Relaxed crystal structures

CuGa2O4 (Imma), relaxed in r2SCAN+U+rVV10:
{"group": "Imma", "cell": {"a": 5.672, "b": 5.78, "c": 8.648}, "sites": [["Cu", "4c", 0.25, 0.25, 0.25], ["Ga", "4a", 0, 0, 0], ["Ga", "4e", 0, 0.25, 0.6396], ["O", "8h", 0, 0.0136, 0.233], ["O", "8i", 0.2356, 0.25, 0.9879]]}

CuGa3O5 (C2/m), relaxed in r2SCAN+U+rVV10:
{"group": "C2/m", "cell": {"a": 21.731, "b": 3.006, "c": 5.935, "beta": 89.38}, "sites": [["Cu", "4i", 0.7026, 0, 0.945], ["Ga", "4i", 0.0502, 0, 0.7412], ["Ga", "4i", 0.5856, 0, 0.2292], ["Ga", "4i", 0.1926, 0, 0.4431], ["O", "4i", 0.0857, 0, 0.0207], ["O", "4i", 0.0984, 0, 0.4786], ["O", "4i", 0.4981, 0, 0.2687], ["O", "4i", 0.6747, 0, 0.2412], ["O", "4i", 0.716, 0, 0.6381]]}

Cu2Ga4O7 (C2/m), relaxed in r2SCAN+U+rVV10:
{"group": "C2/m", "cell": {"a": 31.66, "b": 2.992, "c": 5.947, "beta": 84.36}, "sites": [["Cu", "4i", 0.6411, 0, 0.8833], ["Cu", "4i", 0.2113, 0, 0.9614], ["Ga", "4i", 0.0347, 0, 0.7247], ["Ga", "4i", 0.5591, 0, 0.2008], ["Ga", "4i", 0.1328, 0, 0.3812], ["Ga", "4i", 0.7112, 0, 0.4584], ["O", "4i", 0.0592, 0, 0.9922], ["O", "4i", 0.068, 0, 0.4472], ["O", "4i", 0.4988, 0, 0.2694], ["O", "4i", 0.6205, 0, 0.1859], ["O", "4i", 0.6493, 0, 0.5723], ["O", "4i", 0.1946, 0, 0.2698], ["O", "4i", 0.2279, 0, 0.6529]]}

Cu2Ga4O7 (C2/m), relaxed in r2SCAN+U:
{"group": "C2/m", "cell": {"a": 31.785, "b": 3.002, "c": 5.955, "beta": 84.38}, "sites": [["Cu", "4i", 0.6409, 0, 0.883], ["Cu", "4i", 0.2112, 0, 0.9609], ["Ga", "4i", 0.0346, 0, 0.725], ["Ga", "4i", 0.559, 0, 0.2012], ["Ga", "4i", 0.1328, 0, 0.3807], ["Ga", "4i", 0.7112, 0, 0.458], ["O", "4i", 0.0589, 0, 0.993], ["O", "4i", 0.0679, 0, 0.4477], ["O", "4i", 0.4987, 0, 0.2694], ["O", "4i", 0.6203, 0, 0.1859], ["O", "4i", 0.6494, 0, 0.5716], ["O", "4i", 0.1945, 0, 0.2697], ["O", "4i", 0.2279, 0, 0.6524]]}

CuGa2O4 (P21/m), relaxed in r2SCAN+U+rVV10:
{"group": "P2_1/m", "cell": {"a": 3.047, "b": 5.797, "c": 8.214, "beta": 92.57}, "sites": [["Cu", "2a", 0, 0, 0], ["Ga", "2e", 0.0212, 0.25, 0.6262], ["Ga", "2e", 0.4775, 0.25, 0.2654], ["O", "2e", 0.409, 0.25, 0.0307], ["O", "2e", 0.5055, 0.25, 0.5007], ["O", "4f", 0.029, 0.5202, 0.7451]]}

Cu3Ga9O16 (P-1), relaxed in r2SCAN+U+rVV10:
{"group": "P-1", "cell": {"a": 16.647, "b": 3.031, "c": 5.864, "alpha": 90.2, "beta": 92.22, "gamma": 91.28}, "sites": [["Cu", "1a", 0, 0, 0], ["Cu", "1b", 0, 0, 0.5], ["Cu", "1h", 0.5, 0.5, 0.5], ["Ga", "1d", 0.5, 0, 0], ["Ga", "2i", 0.1309, 0.459, 0.2638], ["Ga", "2i", 0.1814, 0.9561, 0.7709], ["Ga", "2i", 0.3101, 0.9774, 0.2783], ["Ga", "2i", 0.3578, 0.4815, 0.7752], ["O", "2i", 0.0148, 0.4046, 0.2543], ["O", "2i", 0.1268, 0.9544, 0.4914], ["O", "2i", 0.1235, 0.9527, 0.0339], ["O", "2i", 0.2473, 0.4697, 0.2671], ["O", "2i", 0.2433, 0.4644, 0.7877], ["O", "2i", 0.3583, 0.9807, 0.5655], ["O", "2i", 0.3738, 0.9843, 0.022], ["O", "2i", 0.4758, 0.4959, 0.8]]}

CuGa3O5 (P21/m), relaxed in r2SCAN+U+rVV10:
{"group": "P2_1/m", "cell": {"a": 21.834, "b": 3.006, "c": 5.909, "beta": 97.66}, "sites": [["Cu", "2e", 0.3414, 0.75, 0.2537], ["Cu", "2e", 0.4437, 0.25, 0.4153], ["Ga", "2e", 0.0492, 0.75, 0.8837], ["Ga", "2e", 0.0841, 0.25, 0.4196], ["Ga", "2e", 0.1861, 0.25, 0.9628], ["Ga", "2e", 0.2215, 0.75, 0.4667], ["Ga", "2e", 0.3289, 0.25, 0.7399], ["Ga", "2e", 0.4433, 0.75, 0.912], ["O", "2e", 0.0429, 0.25, 0.1206], ["O", "2e", 0.0432, 0.25, 0.6731], ["O", "2e", 0.1328, 0.75, 0.4473], ["O", "2e", 0.1377, 0.75, 0.9369], ["O", "2e", 0.2232, 0.25, 0.26], ["O", "2e", 0.2337, 0.25, 0.7237], ["O", "2e", 0.3108, 0.75, 0.5309], ["O", "2e", 0.3533, 0.75, 0.9518], ["O", "2e", 0.4187, 0.25, 0.7033], ["O", "2e", 0.4682, 0.25, 0.1269]]}

CuGa3O6 (Cm), relaxed in r2SCAN+U:
{"group": "Cm", "cell": {"a": 12.164, "b": 3.037, "c": 5.808, "beta": 103.64}, "sites": [["Cu", "2a", 0.6587, 0, 0.314], ["Ga", "2a", 0.34, 0, 0.6735], ["Ga", "2a", 0.0903, 0, 0.7906], ["Ga", "2a", 0.9077, 0, 0.192], ["O", "2a", 0.1707, 0, 0.1017], ["O", "2a", 0.8328, 0, 0.8783], ["O", "2a", 0.1725, 0, 0.5553], ["O", "2a", 0.8274, 0, 0.4291], ["O", "2a", 0.4944, 0, 0.2398], ["O", "2a", 0.5035, 0, 0.7358]]}

CuGa3O5 (C2/m), relaxed in r2SCAN+U+rVV10:
{"group": "C2/m", "cell": {"a": 65.064, "b": 3.006, "c": 5.893, "beta": 90.38}, "sites": [["Cu", "4i", 0.1594, 0, 0.715], ["Cu", "4i", 0.6935, 0, 0.8264], ["Cu", "4i", 0.2311, 0, 0.9418], ["Ga", "4i", 0.017, 0, 0.7508], ["Ga", "4i", 0.5287, 0, 0.2366], ["Ga", "4i", 0.5737, 0, 1.0022], ["Ga", "4i", 0.0619, 0, 0.5149], ["Ga", "4i", 0.6074, 0, 0.4975], ["Ga", "4i", 0.1193, 0, 0.9868], ["Ga", "4i", 0.6552, 0, 0.2071], ["Ga", "4i", 0.1933, 0, 0.3232], ["Ga", "4i", 0.7311, 0, 0.4417], ["O", "4i", 0.0301, 0, 0.0281], ["O", "4i", 0.0313, 0, 0.4769], ["O", "4i", 0.4991, 0, 0.2572], ["O", "4i", 0.5607, 0, 0.7243], ["O", "4i", 0.5592, 0, 0.2753], ["O", "4i", 0.0913, 0, 0.4892], ["O", "4i", 0.6196, 0, 0.7787], ["O", "4i", 0.6236, 0, 0.2378], ["O", "4i", 0.0899, 0, 0.0148], ["O", "4i", 0.1491, 0, 1.0063], ["O", "4i", 0.1635, 0, 0.4072], ["O", "4i", 0.685, 0, 0.1262], ["O", "4i", 0.7018, 0, 0.5264], ["O", "4i", 0.2227, 0, 0.2405], ["O", "4i", 0.2396, 0, 0.643]]}

CuGa3O5 (P-6m2), relaxed in r2SCAN+U+rVV10:
{"group": "P-6m2", "cell": {"a": 3.079, "c": 11.639}, "sites": [["Cu", "1a", 0, 0, 0], ["Ga", "1d", "1/3", "2/3", 0.5], ["Ga", "2i", "2/3", "1/3", 0.242], ["O", "1f", "2/3", "1/3", 0.5], ["O", "2g", 0, 0, 0.1592], ["O", "2h", "1/3", "2/3", 0.3263]]}
